Relaxed point defects in HfSc2N3 (P63/mmc)

Each is one defect in a periodic cell, named by the atoms that it adds and removes. Nearby atoms may have rearranged, and its site needn't be the most stable one. Unless it was free, the lattice is the bulk crystal's, which may come from another functional.

O in place of one N atom (Hf18N53OSc36, net moment 3.2 μB), relaxed in r2SCAN:
108
Lattice="-9.4787 0 0 4.7393 -8.2088 0 0 0 15.8506" pbc="T T T"
O -4.736 -8.207 0.001
N -1.593 -8.207 0.001
N 1.597 -8.207 0.001
N -6.309 -5.484 0.001
N -3.165 -5.484 0.001
N 0.002 -5.471 0
N -7.904 -2.722 0.001
N -4.737 -2.735 0.002
N -1.57 -2.722 0.001
Sc -4.737 -6.351 1.325
Sc -1.577 -6.383 1.3
Sc 1.583 -6.384 1.299
Sc -6.316 -3.647 1.295
Sc -3.158 -3.647 1.295
Sc 0.002 -3.646 1.299
Sc -7.869 -0.926 1.325
Sc -4.737 -0.911 1.295
Sc -1.605 -0.927 1.326
N -3.166 -7.301 2.593
N 0.002 -7.297 2.599
N 3.171 -7.301 2.593
N -4.737 -4.566 2.595
N -1.579 -4.558 2.599
N 1.584 -4.558 2.599
N -6.323 -1.819 2.595
N -3.151 -1.819 2.595
N 0.002 -1.812 2.593
Hf -4.736 -8.207 3.962
Hf -1.571 -8.204 3.966
Hf 1.574 -8.202 3.966
Hf -3.151 -5.467 3.966
Hf 0.003 -5.471 3.962
Hf 3.154 -5.468 3.966
Hf -4.736 -2.735 3.961
Hf -1.577 -2.744 3.966
Hf 1.581 -2.743 3.966
N -3.16 -7.297 5.316
N 0.002 -7.297 5.324
N 3.164 -7.297 5.316
N -4.737 -4.562 5.317
N -1.579 -4.559 5.324
N 1.584 -4.558 5.324
N -6.319 -1.822 5.317
N -3.155 -1.821 5.317
N 0.002 -1.82 5.316
Sc -4.737 -6.385 6.63
Sc -1.578 -6.384 6.631
Sc 1.583 -6.384 6.631
Sc -6.316 -3.647 6.632
Sc -3.158 -3.647 6.633
Sc 0.002 -3.646 6.631
Sc -7.898 -0.91 6.63
Sc -4.737 -0.912 6.633
Sc -1.576 -0.91 6.629
N -4.737 -8.207 7.926
N -1.578 -8.208 7.926
N 1.582 -8.208 7.926
N -6.317 -5.471 7.926
N -3.158 -5.471 7.926
N 0.002 -5.471 7.928
N -7.897 -2.735 7.926
N -4.737 -2.735 7.925
N -1.578 -2.735 7.926
Sc -3.159 -7.296 9.222
Sc 0.002 -7.295 9.22
Sc 3.163 -7.296 9.223
Sc -4.737 -4.56 9.221
Sc -1.577 -4.56 9.22
Sc 1.581 -4.56 9.219
Sc -6.318 -1.823 9.221
Sc -3.157 -1.823 9.221
Sc 0.002 -1.822 9.223
N -4.737 -6.386 10.536
N -1.58 -6.385 10.535
N 1.584 -6.385 10.535
N -6.318 -3.648 10.528
N -3.156 -3.648 10.528
N 0.002 -3.645 10.535
N -7.899 -0.909 10.536
N -4.737 -0.909 10.528
N -1.575 -0.909 10.536
Hf -4.736 -8.207 11.891
Hf -6.317 -5.463 11.887
Hf -3.158 -5.464 11.887
Hf 0.003 -5.471 11.891
Hf -7.889 -2.739 11.887
Hf -4.736 -2.735 11.89
Hf -1.585 -2.738 11.887
Hf -6.311 -0.003 11.887
Hf -3.164 -0.004 11.887
N -4.737 -6.394 13.259
N -1.583 -6.387 13.257
N 1.588 -6.387 13.257
N -6.318 -3.648 13.253
N -3.155 -3.648 13.253
N 0.002 -3.64 13.257
N -7.906 -0.905 13.259
N -4.737 -0.909 13.253
N -1.568 -0.905 13.259
Sc -3.129 -7.279 14.528
Sc 3.134 -7.279 14.526
Sc 0.003 -1.855 14.527
Sc 0.002 -7.295 14.557
Sc -4.737 -4.559 14.553
Sc -1.577 -4.559 14.557
Sc 1.582 -4.559 14.558
Sc -6.317 -1.823 14.552
Sc -3.156 -1.822 14.553
